Relaxed point defects in IrSi (Pnma)

Each is one defect in a periodic cell, named by the atoms that it adds and removes. Nearby atoms may have rearranged, and its site needn't be the most stable one. Unless it was free, the lattice is the bulk crystal's, which may come from another functional.

One interstitial Fe atom (FeIr32Si32, net moment 1.8 μB), relaxed in r2SCAN with the lattice free:
65
Lattice="5.5376 6.6858 6.238 5.5131 6.6858 -6.2161 -5.5131 6.6858 6.2161" pbc="T T T"
Ir 5.51 7.525 -4.933
Si 4.465 5.826 -3.585
Si 4.548 9.192 -3.5
Ir 2.753 5.756 -1.866
Ir 2.776 9.201 -1.814
Ir 5.537 9.022 -1.28
Fe 7.335 10.858 -0.599
Si 3.717 7.466 -0.442
Si 3.774 10.858 -0.433
Si 1.758 2.512 0.413
Si 1.758 5.833 0.413
Si 1.785 9.185 0.41
Si 1.785 12.532 0.41
Si 7.257 8.939 0.56
Si 7.257 12.777 0.56
Ir -0.006 10.858 1.238
Ir -0.012 4.173 1.28
Ir 5.517 7.395 1.269
Ir -0.003 7.506 1.283
Ir 5.517 10.858 1.257
Ir 5.517 14.321 1.269
Ir 2.764 7.509 1.8
Ir 2.768 10.858 1.816
Ir 8.237 10.858 1.802
Ir 2.764 14.207 1.8
Ir 2.729 4.173 1.891
Ir 8.298 14.416 1.887
Si -1.048 9.204 2.631
Si 4.542 9.16 2.639
Si 4.542 12.556 2.639
Si -0.965 5.839 2.717
Si 4.497 5.839 2.762
Si 4.497 15.878 2.762
Si 0.883 4.173 3.504
Si 0.999 7.617 3.473
Si 0.988 10.858 3.467
Si 6.528 10.858 3.49
Si 0.999 14.1 3.473
Si 6.537 14.176 3.522
Ir -2.737 5.83 4.402
Ir 2.757 6.129 4.393
Ir 2.775 9.217 4.358
Ir -2.76 9.275 4.35
Ir 2.775 12.5 4.358
Ir 2.757 15.588 4.393
Ir 0.024 6.009 4.936
Ir -0.011 9.233 4.918
Ir 5.548 9.228 4.935
Ir -0.011 12.483 4.918
Ir 5.548 12.489 4.935
Ir 5.542 15.771 4.972
Si 4.011 17.544 5.64
Si -1.796 7.565 5.774
Si -1.752 10.858 5.84
Si 3.78 10.858 5.815
Si 3.814 7.627 5.851
Si 3.814 14.09 5.851
Si 1.733 9.271 6.597
Si 1.733 12.446 6.597
Ir -0.035 10.858 7.555
Ir 2.759 10.858 8.074
Ir 2.785 13.986 8.103
Si 1.024 14.226 9.738
Si 1.002 10.858 9.833
Ir 0.029 12.631 11.188

One interstitial F atom (FIr32Si32), relaxed in r2SCAN with the lattice free:
65
Lattice="5.5666 6.5289 6.3151 5.5576 6.529 -6.3073 -5.5576 6.5289 6.3073" pbc="T T T"
Ir 5.595 7.581 -5.033
Si 4.549 5.79 -3.694
Si 4.565 9.062 -3.47
Ir 2.756 5.874 -2.02
Ir 2.795 8.989 -1.804
Si 6.695 10.608 -1.659
Ir 5.556 8.677 -1.182
Si 3.756 7.269 -0.385
Si 3.778 10.608 -0.371
Si 1.726 2.478 0.188
Si 1.726 5.68 0.188
Si 1.772 8.917 0.465
Si 1.772 12.298 0.465
Si 7.327 8.816 0.578
Si 7.327 12.4 0.578
Ir -0.071 4.079 1.017
Ir 5.525 10.608 1.247
Ir 0.038 7.106 1.274
Ir 5.588 7.068 1.26
Ir -0.063 10.608 1.266
Ir 5.588 14.147 1.26
Ir 2.911 4.079 1.477
Ir 2.814 7.096 1.825
Ir 2.753 10.608 1.835
Ir 8.268 10.608 1.829
Ir 2.814 14.119 1.825
Ir 8.382 14.144 1.866
Si -1.008 8.897 2.613
Si 4.573 8.874 2.603
Si 4.573 12.342 2.603
Si -0.993 5.625 2.837
Si 4.499 5.627 2.85
Si 4.499 15.589 2.85
F 1.355 4.079 2.996
Si 1.046 7.343 3.471
Si 0.984 10.608 3.451
Si 1.046 13.872 3.471
Si 6.572 14.007 3.477
Si 6.535 10.608 3.55
Ir -2.801 8.813 4.287
Ir 2.793 8.925 4.339
Ir 2.793 12.29 4.339
Ir -2.763 5.698 4.503
Ir 2.772 5.928 4.611
Ir 2.772 15.288 4.611
Ir 5.56 8.827 4.856
Ir -0.012 9 4.908
Ir -0.012 12.215 4.908
Ir 5.56 12.389 4.856
Ir -0.002 6.01 5.125
Ir 5.558 15.535 5.054
Si -1.787 10.608 5.609
Si 3.869 10.608 5.692
Si -1.802 7.417 5.922
Si 3.725 17.137 5.882
Si 3.838 7.451 5.974
Si 3.838 13.764 5.974
Si 1.782 9.073 6.57
Si 1.782 12.143 6.57
Ir 0.061 10.608 7.623
Ir 2.825 10.608 8.132
Ir 2.825 13.601 8.174
Si 1.015 13.737 9.784
Si 1.075 10.608 9.884
Ir 0.001 12.209 11.361

One interstitial He atom (HeIr32Si32), relaxed in r2SCAN with the lattice free:
65
Lattice="5.547 6.5483 6.269 5.5415 6.5483 -6.2642 -5.5415 6.5483 6.2642" pbc="T T T"
Ir 5.555 7.228 -4.955
Si 4.495 5.699 -3.471
Si 4.571 8.961 -3.54
Ir 2.776 9.054 -1.852
Ir 2.763 5.899 -1.807
Ir 5.554 8.97 -1.262
He 1.496 4.093 -0.551
Si 3.802 7.43 -0.357
Si 3.841 10.641 -0.382
Si 7.313 8.996 0.44
Si 1.754 9.067 0.368
Si 1.754 12.215 0.368
Si 7.313 12.286 0.44
Si 1.791 2.298 0.51
Si 1.791 5.888 0.51
Ir 5.561 7.343 1.305
Ir 0.013 7.506 1.309
Ir -0.004 10.641 1.3
Ir 5.57 10.641 1.337
Ir 5.561 13.939 1.305
Ir -0.022 4.093 1.377
Ir 2.721 4.093 1.837
Ir 2.796 7.546 1.896
Ir 2.804 10.641 1.852
Ir 8.312 10.641 1.91
Ir 2.796 13.736 1.896
Ir 8.331 13.95 1.853
Si 4.488 5.723 2.717
Si -0.97 5.773 2.724
Si 4.488 15.559 2.717
Si -1.047 9.035 2.794
Si 4.592 9 2.785
Si 4.592 12.282 2.785
Si 1.033 10.641 3.544
Si 6.565 13.992 3.518
Si 1.001 4.093 3.583
Si 1.007 7.418 3.559
Si 6.522 10.641 3.61
Si 1.007 13.865 3.559
Ir -2.766 5.679 4.412
Ir 2.756 5.746 4.428
Ir 2.782 9.043 4.446
Ir 2.782 12.24 4.446
Ir 2.756 15.537 4.428
Ir -2.779 8.835 4.457
Ir 0.013 5.764 5.002
Ir 5.537 8.814 5.025
Ir -0.011 9.043 5.001
Ir -0.011 12.239 5.001
Ir 5.537 12.469 5.025
Ir 5.524 15.602 4.968
Si -1.808 10.641 5.825
Si -1.739 7.304 5.907
Si 3.762 7.361 5.892
Si 3.875 10.641 5.876
Si 3.762 13.922 5.892
Si 3.746 17.189 5.88
Si 1.773 9.031 6.667
Si 1.773 12.251 6.667
Ir -0.034 10.641 7.547
Ir 2.769 10.641 8.103
Ir 2.789 13.88 8.117
Si 0.994 10.641 9.752
Si 1.024 13.838 9.782
Ir -0.017 12.229 11.233

One interstitial C atom (CIr32Si32), relaxed in r2SCAN with the lattice free:
65
Lattice="5.5483 6.6621 6.2365 5.5167 6.662 -6.2083 -5.5167 6.6621 6.2083" pbc="T T T"
Ir 5.497 7.386 -4.98
Si 4.474 5.815 -3.47
Si 4.494 9.067 -3.547
Ir 2.731 9.055 -1.86
Ir 2.725 5.815 -1.748
Ir 5.495 9.018 -1.263
Si 3.758 10.776 -0.486
Si 3.749 7.482 -0.385
Si 1.68 2.413 0.335
Si 1.68 9.217 0.335
Si 1.636 5.815 0.445
Si 7.299 9.181 0.428
Si 1.811 12.477 0.382
Si 7.278 12.477 0.356
Ir -0.02 10.905 1.228
Ir 5.513 10.875 1.221
Ir 5.513 14.079 1.221
Ir -0.038 4.101 1.283
Ir -0.038 7.528 1.283
Ir 5.505 7.627 1.316
Ir 2.741 10.746 1.813
Ir 8.278 10.891 1.827
Ir 8.278 14.063 1.827
Ir 2.741 14.208 1.813
Ir 2.733 3.946 1.851
Ir 2.733 7.683 1.851
C 2.887 5.815 2.333
Si -0.994 5.815 2.644
Si -1.023 9.224 2.661
Si 4.531 9.255 2.727
Si 4.482 12.477 2.689
Si 4.531 15.698 2.727
Si 0.993 10.858 3.492
Si 6.519 10.868 3.489
Si 0.993 14.095 3.492
Si 6.519 14.086 3.489
Si 0.888 4.037 3.553
Si 0.888 7.593 3.553
Ir -2.786 9.236 4.348
Ir -2.711 5.815 4.368
Ir 2.86 5.815 4.351
Ir 2.745 9.193 4.404
Ir 2.727 12.477 4.371
Ir 2.745 15.76 4.404
Ir 0.067 5.815 4.851
Ir -0.022 9.273 4.945
Ir 5.504 9.263 4.944
Ir 5.479 12.477 4.949
Ir 5.504 15.69 4.944
Ir -0.025 12.477 5.006
Si -1.758 7.515 5.723
Si 3.782 7.513 5.772
Si -1.768 10.81 5.823
Si 3.718 10.838 5.841
Si 3.718 14.115 5.841
Si 3.782 17.44 5.772
Si 1.783 9.11 6.636
Si 1.735 12.477 6.693
Ir -0.012 10.664 7.524
Ir 2.753 10.785 8.066
Ir 2.753 14.169 8.066
Si -0.638 12.477 8.867
Si 1.027 10.722 9.79
Si 1.028 14.231 9.79
Ir 0.073 12.477 11.113

One interstitial Mg atom (Ir32MgSi32), relaxed in r2SCAN with the lattice free:
65
Lattice="-5.5122 -6.7509 -6.1582 -5.5539 6.7339 6.2141 -5.4913 6.7571 -6.1841" pbc="T T T"
Ir -11.022 0.696 -11.069
Si -11.965 2.503 -9.781
Si -10.061 0.819 -8.774
Ir -8.233 2.625 -7.991
Ir -8.261 -0.834 -7.938
Ir -10.999 2.634 -7.552
Si -12.799 4.28 -6.691
Si -7.293 -2.533 -6.61
Si -7.305 0.881 -6.604
Si -7.299 4.262 -6.44
Si -9.219 2.697 -5.802
Si -14.807 5.884 -5.817
Si -9.271 5.888 -5.81
Si -9.233 -0.794 -5.657
Ir -5.557 -2.467 -4.95
Ir -5.522 1.001 -4.965
Ir -10.967 1.347 -5.025
Ir -5.506 4.226 -4.898
Ir -11.033 4.294 -4.924
Ir -11.023 7.349 -4.923
Ir -8.301 -2.59 -4.376
Ir -8.284 0.993 -4.379
Ir -8.256 7.491 -4.352
Ir -13.827 4.266 -4.335
Ir -13.84 7.45 -4.274
Ir -8.273 4.303 -4.25
Si -6.548 -0.734 -3.613
Si -6.531 2.575 -3.457
Si -12.079 8.876 -3.543
Si -12.085 2.649 -3.426
Si -12.059 5.827 -3.385
Si -6.492 5.878 -3.397
Si -10.098 0.883 -2.767
Si -4.627 -2.438 -2.733
Si -4.495 0.894 -2.745
Si -4.493 4.206 -2.592
Si -9.984 7.533 -2.639
Si -10.046 4.211 -2.531
Ir -8.283 -0.672 -1.873
Ir -8.252 9.221 -1.892
Ir -2.749 -0.893 -1.813
Ir -8.309 2.471 -1.778
Ir -2.763 2.519 -1.806
Ir -8.225 5.915 -1.687
Ir -5.525 -0.727 -1.35
Ir -11.049 9.284 -1.332
Ir -11.083 2.437 -1.204
Ir -5.535 2.451 -1.239
Ir -11.021 5.945 -1.201
Ir -5.493 5.868 -1.12
Si -1.777 0.815 -0.432
Si -7.3 4.135 -0.356
Si -7.241 7.666 -0.402
Si -7.301 0.85 -0.342
Si -9.297 9.402 0.312
Si -3.729 2.438 0.428
Si -9.353 2.417 0.48
Si -9.253 5.994 0.568
Ir -5.565 3.834 1.353
Ir -8.381 4.112 1.844
Ir -8.338 7.93 1.803
Mg -6.572 6.103 1.942
Si -6.652 4.299 3.572
Si -4.27 4.265 3.599
Ir -5.522 5.991 4.837

One interstitial N atom (Ir32NSi32), relaxed in r2SCAN with the lattice free:
65
Lattice="5.5445 6.6015 6.2409 5.5532 6.6015 -6.2485 -5.5445 6.6015 -6.2409" pbc="T T T"
Si 1.003 10.752 -8.969
Si 1.003 14 -8.969
Ir 2.763 9.101 -8.054
Ir -2.782 9.153 -8.092
Ir 2.743 12.376 -8.083
Ir 2.763 15.651 -8.054
Ir -0.012 9.134 -7.547
Ir -0.012 12.376 -7.458
Si -1.773 7.445 -6.701
Si 3.781 7.406 -6.689
Si 3.781 17.346 -6.689
Si -1.755 10.704 -6.605
Si 3.742 10.745 -6.624
Si 3.742 14.007 -6.624
Si 1.807 9.011 -5.85
Si 1.748 12.376 -5.778
Ir 5.539 7.321 -5.008
Ir -0.004 7.371 -4.995
Ir 0.033 10.484 -4.974
Ir 5.541 10.745 -4.958
Ir 5.541 14.008 -4.958
Ir 5.539 17.431 -5.008
Ir 2.775 7.353 -4.393
Ir -2.792 7.462 -4.406
Ir 2.778 10.677 -4.391
Ir 2.778 14.076 -4.391
Si -0.506 12.376 -3.742
Si 4.545 9.023 -3.57
Si 4.545 15.729 -3.57
Si -1.039 5.775 -3.518
Si 4.515 5.775 -3.468
Si -1.017 8.975 -3.478
Si 4.513 12.376 -3.548
Si 1.003 4.168 -2.728
Si 1.003 7.381 -2.728
Si 1.028 10.624 -2.681
Si 6.468 10.665 -2.714
Si 1.028 14.128 -2.681
Si 6.468 14.087 -2.714
Ir 2.762 8.998 -1.851
Ir 2.787 12.376 -1.844
Ir 8.288 12.376 -1.849
Ir 2.765 5.775 -1.739
Ir 0.012 12.376 -1.403
Ir -0.029 2.56 -1.273
Ir -0.038 5.775 -1.284
Ir -0.029 8.989 -1.273
Ir 5.533 9.017 -1.306
Ir 5.552 12.376 -1.331
Si 3.771 10.705 -0.46
Si 3.789 7.446 -0.365
Si 1.7 2.419 0.354
Si 1.7 9.13 0.354
Si 7.352 9.139 0.391
Si 1.778 12.376 0.358
Si 7.301 12.376 0.376
Si 1.695 5.775 0.453
Ir 5.54 10.779 1.246
Ir 5.578 7.667 1.267
Ir 2.752 10.688 1.835
Ir 8.32 10.797 1.848
Ir 2.781 3.892 1.865
Ir 2.781 7.657 1.865
N 3.319 5.775 2.457
Si 4.528 9.176 2.763

One interstitial O atom (Ir32OSi32), relaxed in r2SCAN with the lattice free:
65
Lattice="-5.5518 -6.4931 -6.2345 -5.5511 6.4816 6.2462 -5.5376 6.5852 -6.3506" pbc="T T T"
Ir -11.103 1.124 -11.375
Si -12.215 2.617 -9.853
Si -10.1 0.997 -9.178
Ir -8.342 -0.664 -8.202
Ir -8.291 2.435 -8.179
Ir -11.114 2.562 -7.636
Si -7.341 -2.355 -6.698
Si -12.93 4.128 -6.68
Si -7.21 4.055 -6.744
Si -7.316 0.788 -6.623
Si -9.342 -0.662 -6.029
Si -9.318 2.455 -5.933
Si -9.252 5.704 -5.902
Si -14.908 5.837 -5.894
Ir -11.076 7.202 -5.052
Ir -5.515 -2.455 -4.986
Ir -11.095 0.904 -5.008
Ir -11.108 4.015 -5.032
Ir -5.556 4.159 -5.016
Ir -5.522 0.581 -4.928
Ir -8.325 -2.243 -4.522
Ir -8.296 4.013 -4.497
Ir -13.848 7.51 -4.549
Ir -8.338 7.515 -4.536
Ir -8.303 0.773 -4.442
Ir -13.928 4.186 -4.446
Si -6.549 5.876 -3.703
Si -6.475 2.4 -3.629
Si -12.183 2.484 -3.553
Si -12.111 5.654 -3.598
Si -12.043 8.754 -3.48
Si -6.578 -0.89 -3.434
Si -4.448 -2.49 -2.782
Si -10.077 0.869 -2.777
Si -10.03 4.059 -2.822
Si -10.049 7.293 -2.826
Si -4.522 0.702 -2.691
Si -4.619 4.152 -2.713
Si -10.127 10.529 -2.224
Ir -8.318 5.791 -1.985
Ir -8.282 2.386 -1.923
Ir -2.811 2.549 -1.891
Ir -8.34 8.937 -1.866
Ir -2.765 -0.939 -1.829
Ir -8.376 -0.797 -1.817
Ir -5.57 5.983 -1.442
Ir -5.538 2.353 -1.313
Ir -11.111 2.519 -1.345
Ir -11.104 5.642 -1.347
Ir -5.561 -0.982 -1.233
Ir -11.076 8.622 -1.092
Si -7.244 4.124 -0.595
Si -1.871 0.88 -0.451
Si -7.277 0.793 -0.4
Si -7.335 7.362 -0.415
Si -9.279 2.501 0.298
Si -9.311 5.666 0.266
Si -3.862 2.539 0.384
Si -9.326 8.907 0.506
Ir -5.508 4.469 0.978
Ir -8.262 4.163 1.706
Ir -8.315 7.191 1.853
O -5.443 3.458 2.741
Si -6.577 5.767 2.739
Ir -5.586 5.886 4.99

One interstitial Cl atom (ClIr32Si32), relaxed in r2SCAN with the lattice free:
65
Lattice="5.5692 6.8024 6.2027 5.5337 6.8023 -6.1711 -5.5337 6.8025 6.1709" pbc="T T T"
Ir 5.576 7.593 -4.896
Si 4.535 9.281 -3.558
Si 4.553 5.95 -3.489
Ir 2.749 9.112 -1.948
Ir 2.77 5.95 -1.832
Ir 5.509 9.144 -1.24
Ir 8.401 12.752 -0.746
Si 3.766 10.902 -0.515
Si 3.759 7.588 -0.361
Si 1.729 2.516 0.334
Si 1.729 9.384 0.334
Si 1.712 5.95 0.444
Si 7.372 9.312 0.484
Si 1.965 12.752 0.485
Si 6.673 12.752 0.814
Ir 5.541 10.797 1.207
Ir 5.541 14.708 1.207
Ir -0.078 4.244 1.301
Ir -0.078 7.656 1.301
Ir 5.511 7.761 1.333
Ir 0.042 11.11 1.275
Ir 8.338 11.228 1.714
Ir 8.338 14.277 1.714
Ir 2.671 4.023 1.772
Ir 2.671 7.878 1.772
Ir 2.801 10.934 1.797
Ir 2.801 14.571 1.797
Si 4.454 12.752 2.517
Si -0.985 5.95 2.63
Si -0.999 9.422 2.613
Si 4.486 9.313 2.767
Si 4.486 16.192 2.767
Cl 3.066 5.95 3.165
Si 6.545 11.128 3.431
Si 6.545 14.377 3.431
Si 1.044 11.118 3.479
Si 1.044 14.387 3.479
Si 0.872 4.06 3.553
Si 0.872 7.84 3.553
Ir -2.785 9.591 4.223
Ir 2.774 12.752 4.334
Ir -2.604 5.95 4.417
Ir 2.755 9.46 4.395
Ir 2.755 16.045 4.395
Ir 0.164 5.95 4.806
Ir 5.566 9.523 4.935
Ir -0.024 9.558 4.931
Ir 5.554 12.752 4.87
Ir 5.566 15.982 4.935
Ir -0.008 12.753 4.988
Si -1.768 7.8 5.656
Si 3.985 7.898 5.751
Si -1.775 11.115 5.81
Si 3.758 11.133 5.813
Si 3.758 14.372 5.813
Si 3.985 17.607 5.751
Si 1.761 12.753 6.631
Si 1.839 9.391 6.655
Ir -0.023 10.942 7.504
Ir 2.749 11.133 8.065
Ir 2.749 14.372 8.065
Si -0.348 12.753 8.888
Si 1.116 10.943 9.851
Si 1.116 14.562 9.851
Ir 0.207 12.753 11.175

One interstitial P atom (Ir32PSi32), relaxed in r2SCAN with the lattice free:
65
Lattice="5.4767 6.8086 6.1367 5.5535 6.8085 -6.2056 -5.4767 6.8085 -6.1368" pbc="T T T"
Si 1.017 11.009 -8.806
Si 1.017 14.521 -8.806
Ir -2.672 9.33 -8.053
Ir 2.83 9.331 -8.023
Ir 2.837 12.765 -8.031
Ir 2.83 16.199 -8.023
Ir 0.067 9.25 -7.46
Ir 0.102 12.765 -7.444
Si 3.809 7.648 -6.664
Si -1.691 11.04 -6.666
Si 3.794 11.061 -6.684
Si 3.794 14.47 -6.684
Si 3.809 17.883 -6.664
Si -1.749 7.672 -6.569
Si 1.828 9.398 -5.79
Si 1.833 12.765 -5.785
Ir 0.035 11.039 -4.956
Ir 5.544 11.191 -5.036
Ir 5.544 14.34 -5.036
Ir 5.492 7.665 -4.905
Ir 5.492 17.865 -4.905
Ir -0.026 7.748 -4.84
Ir 2.712 7.617 -4.465
Ir 2.795 11.086 -4.407
Ir 2.795 14.444 -4.407
Ir -2.792 7.772 -4.332
Si -1.301 5.957 -3.698
Si 1.098 5.957 -3.688
Si 4.58 9.426 -3.613
Si 4.58 16.104 -3.613
Si 4.653 5.957 -3.539
Si -1.012 9.449 -3.515
Si 4.529 12.765 -3.544
Si 6.543 11.083 -2.771
Si 6.543 14.447 -2.771
Si 1.066 11.147 -2.73
Si 1.066 14.384 -2.73
Si 0.971 3.939 -2.531
Si 0.971 7.975 -2.531
Ir 8.346 12.765 -1.975
Ir 2.849 5.957 -1.91
Ir 2.805 9.392 -1.916
Ir 2.85 12.765 -1.815
Ir 0.109 5.957 -1.459
Ir 5.544 9.472 -1.323
Ir 0.057 12.765 -1.266
Ir 5.611 12.765 -1.264
Ir 0.024 2.298 -1.23
Ir 0.024 9.615 -1.23
Si 3.785 7.682 -0.529
Si 3.727 11.05 -0.432
P 7.47 12.765 0.151
Si 1.787 5.957 0.301
Si 7.305 9.324 0.346
Si 1.763 2.596 0.369
Si 1.763 9.317 0.369
Si 1.783 12.765 0.476
Ir 5.512 7.683 1.181
Ir 5.45 10.974 1.297
Ir 2.736 4.29 1.734
Ir 2.736 7.623 1.734
Ir 8.189 11.106 1.671
Ir 2.685 10.95 1.805
Si 4.555 5.957 2.541
Si 4.465 9.273 2.622
